Relaxed crystal structures

Ti2SiC (P63/mmc), relaxed in PBEsol:
{"group": "P6_3/mmc", "cell": {"a": 3.017, "c": 12.771}, "sites": [["Ti", "4f", "1/3", "2/3", 0.5916], ["Si", "2c", "1/3", "2/3", 0.25], ["C", "2a", 0, 0, 0]]}
